Relaxed structures: ZnInAlTe4

In ZnInAlTe4, every Zn atom was replaced by Mg, Cd or Hg. Each began in the structure of ZnInAlTe4, and the atoms and the lattice relaxed within its symmetry.

MgInAlTe4 (I-4), relaxed in PBEsol (our DFT code):
{"group": "I-4", "cell": {"a": 6.27, "c": 11.91}, "sites": [["Al", "2d", 0, 0.5, 0.75], ["In", "2b", 0, 0, 0.5], ["Mg", "2a", 0, 0, 0], ["Te", "8g", 0.2397, 0.2602, 0.1434]]}

MgInAlTe4 (I-4), relaxed in HSE06 (VASP):
{"group": "I-4", "cell": {"a": 6.366, "c": 11.991}, "sites": [["Al", "2d", 0, 0.5, 0.75], ["In", "2b", 0, 0, 0.5], ["Mg", "2a", 0, 0, 0], ["Te", "8g", 0.2475, 0.7476, 0.3601]]}

CdInAlTe4 (I-4), relaxed in r2SCAN (our DFT code):
{"group": "I-4", "cell": {"a": 6.384, "c": 12.029}, "sites": [["Al", "2d", 0, 0.5, 0.75], ["Cd", "2a", 0, 0, 0], ["In", "2b", 0, 0, 0.5], ["Te", "8g", 0.2435, 0.748, 0.3581]]}

CdInAlTe4 (I-4), relaxed in PBEsol (our DFT code):
{"group": "I-4", "cell": {"a": 6.27, "c": 11.9}, "sites": [["Al", "2d", 0, 0.5, 0.75], ["Cd", "2a", 0, 0, 0], ["In", "2b", 0, 0, 0.5], ["Te", "8g", 0.2373, 0.7393, 0.3553]]}

CdInAlTe4 (I-4), relaxed in HSE06 (VASP):
{"group": "I-4", "cell": {"a": 6.388, "c": 11.997}, "sites": [["Al", "2d", 0, 0.5, 0.75], ["Cd", "2a", 0, 0, 0], ["In", "2b", 0, 0, 0.5], ["Te", "8g", 0.2438, 0.7494, 0.3581]]}

HgInAlTe4 (I-4), relaxed in r2SCAN (our DFT code):
{"group": "I-4", "cell": {"a": 6.374, "c": 12.032}, "sites": [["Al", "2d", 0, 0.5, 0.75], ["Hg", "2a", 0, 0, 0], ["In", "2b", 0, 0, 0.5], ["Te", "8g", 0.242, 0.747, 0.3572]]}

HgInAlTe4 (I-4), relaxed in PBEsol (our DFT code):
{"group": "I-4", "cell": {"a": 6.264, "c": 11.895}, "sites": [["Al", "2d", 0, 0.5, 0.75], ["Hg", "2a", 0, 0, 0], ["In", "2b", 0, 0, 0.5], ["Te", "8g", 0.2358, 0.7385, 0.3545]]}

HgInAlTe4 (I-4), relaxed in HSE06 (VASP):
{"group": "I-4", "cell": {"a": 6.372, "c": 12.01}, "sites": [["Al", "2d", 0, 0.5, 0.75], ["Hg", "2a", 0, 0, 0], ["In", "2b", 0, 0, 0.5], ["Te", "8g", 0.2428, 0.748, 0.3576]]}

CdInAlTe4 (I-4), held on the lattice of ZnInAlTe4, relaxed in r2SCAN (our DFT code):
{"group": "I-4", "cell": {"a": 6.197, "c": 11.989}, "sites": [["Al", "2d", 0, 0.5, 0.75], ["Cd", "2a", 0, 0, 0], ["In", "2b", 0, 0, 0.5], ["Te", "8g", 0.2366, 0.7398, 0.3558]]}

CdInAlTe4 (I-4), held on the lattice of ZnInAlTe4, relaxed in PBEsol (our DFT code):
{"group": "I-4", "cell": {"a": 6.104, "c": 11.845}, "sites": [["Al", "2d", 0, 0.5, 0.75], ["Cd", "2a", 0, 0, 0], ["In", "2b", 0, 0, 0.5], ["Te", "8g", 0.2306, 0.7316, 0.3532]]}

CdInAlTe4 (I-4), held on the lattice of ZnInAlTe4, relaxed in HSE06 (VASP):
{"group": "I-4", "cell": {"a": 6.202, "c": 11.97}, "sites": [["Al", "2d", 0, 0.5, 0.75], ["Cd", "2a", 0, 0, 0], ["In", "2b", 0, 0, 0.5], ["Te", "8g", 0.2366, 0.741, 0.3556]]}
